Relaxed structures: Fm-3m ScAs(100) on I41md TaP(001)

4 cells of ScAs(100) on 5 of TaP(001), with [01-1] along [2-10]; the film is strained by −4.1% and −4.1% in the plane and +1.7% along its normal. The learned potential PET-MAD placed the film on the substrate, for up to three pairs of terminations. DFT then relaxed up to 6 Å on each side of the interface, with the rest of the substrate held and the rest of the film rigid, and the same atoms of each slab alone.

The interface (20 As, 25 P, 20 Sc and 25 Ta atoms), relaxed in r2SCAN+rVV10:
90
Lattice="3.3177 6.6354 0 -6.6354 3.3177 0 0 0 40.32" pbc="T T F"
P -1.655 1.647 7.241
P -4.973 4.965 7.241
P -1.655 4.965 7.241
P 1.663 4.965 7.241
P -1.655 8.282 7.241
Ta -3.311 3.304 8.156
Ta 0.007 3.304 8.156
Ta -3.311 6.622 8.156
Ta 0.007 6.622 8.156
Ta -3.311 9.94 8.156
P 0.003 1.648 10.095
P -3.315 4.966 10.095
P 0.003 4.966 10.095
P -3.315 8.284 10.095
P 0.003 8.284 10.095
Ta -4.975 3.307 11.062
Ta -1.658 3.307 11.062
Ta -4.975 6.625 11.062
Ta -1.658 6.625 11.062
Ta 1.66 6.625 11.062
P 0 0 12.937
P -3.318 3.318 12.937
P 0 3.318 12.937
P -3.318 6.635 12.937
P 0 6.635 12.937
Ta -1.659 1.659 13.88
Ta -4.976 4.976 13.88
Ta -1.659 4.976 13.88
Ta 1.659 4.976 13.88
Ta -1.659 8.294 13.88
P -4.968 3.331 15.768
P -1.668 3.305 15.768
P 1.655 3.313 15.764
P -1.659 6.636 15.757
P 1.661 6.64 15.764
Ta -0.001 1.659 16.745
Ta -3.309 4.981 16.727
Ta -0.036 4.969 16.689
Ta -3.283 8.302 16.689
Ta -0.01 8.29 16.727
P 1.658 4.978 18.465
P -1.724 1.677 18.641
P -1.678 4.911 18.641
P -4.912 4.961 18.641
P -1.641 8.363 18.64
Ta 0.088 3.29 19.503
Ta -0.019 6.559 19.477
Ta -3.3 6.715 19.477
Ta 3.229 6.666 19.504
Ta -3.318 3.319 19.585
As 1.658 4.98 21.257
As -0.001 1.662 21.693
As -1.66 6.639 21.69
As -3.319 3.321 22.14
Sc -0.881 4.186 22.13
Sc -4.177 5.754 22.117
Sc 0.857 7.523 22.116
Sc -2.439 9.091 22.131
Sc -0.002 1.663 24.823
Sc -3.319 3.322 24.837
As -0.816 4.155 24.781
As -4.152 5.827 24.77
Sc -1.661 6.639 24.826
As 0.831 7.452 24.771
As -2.506 9.125 24.781
Sc 1.657 4.981 24.885
As -0.002 1.663 27.56
As -3.32 3.322 27.56
Sc -0.831 4.152 27.56
As 1.657 4.981 27.56
Sc -4.149 5.811 27.56
As -1.661 6.64 27.56
Sc 0.827 7.469 27.56
Sc -2.49 9.128 27.56
Sc -0.003 1.665 30.337
Sc -3.321 3.324 30.337
As -0.834 4.154 30.313
Sc 1.655 4.983 30.337
As -4.152 5.812 30.313
Sc -1.662 6.642 30.337
As 0.824 7.471 30.313
As -2.493 9.13 30.313
Sc -0.834 4.156 32.984
Sc -4.152 5.815 32.984
Sc 0.824 7.474 32.984
Sc -2.493 9.133 32.984
As -0.003 1.667 33.206
As -3.321 3.325 33.206
As 1.656 4.984 33.206
As -1.662 6.643 33.206

The strained slab of Fm-3m ScAs(100) alone (20 As and 20 Sc atoms), relaxed in r2SCAN+rVV10:
40
Lattice="3.3177 6.6354 0 -6.6354 3.3177 0 0 0 25.6" pbc="T T F"
As -0.001 1.668 7.148
As -3.319 3.327 7.148
As 1.657 4.985 7.148
As -1.66 6.644 7.148
Sc -0.83 4.156 7.359
Sc -4.148 5.814 7.359
Sc 0.829 7.473 7.359
Sc -2.489 9.132 7.359
Sc -0.002 1.667 9.995
Sc -3.32 3.326 9.994
As -0.831 4.156 10.049
Sc 1.657 4.985 9.995
As -4.149 5.814 10.049
Sc -1.66 6.644 9.995
As 0.828 7.473 10.049
As -2.49 9.132 10.049
As -0.002 1.668 12.799
As -3.319 3.326 12.799
Sc -0.831 4.156 12.799
As 1.657 4.985 12.799
Sc -4.149 5.815 12.799
As -1.661 6.644 12.799
Sc 0.828 7.474 12.799
Sc -2.49 9.133 12.799
Sc -0.003 1.67 15.576
Sc -3.321 3.328 15.576
As -0.834 4.158 15.552
Sc 1.656 4.987 15.576
As -4.152 5.817 15.552
Sc -1.662 6.646 15.576
As 0.825 7.475 15.552
As -2.493 9.134 15.552
Sc -0.834 4.16 18.223
Sc -4.152 5.819 18.223
Sc 0.825 7.478 18.223
Sc -2.493 9.137 18.223
As -0.003 1.671 18.445
As -3.32 3.33 18.445
As 1.656 4.989 18.445
As -1.662 6.647 18.445
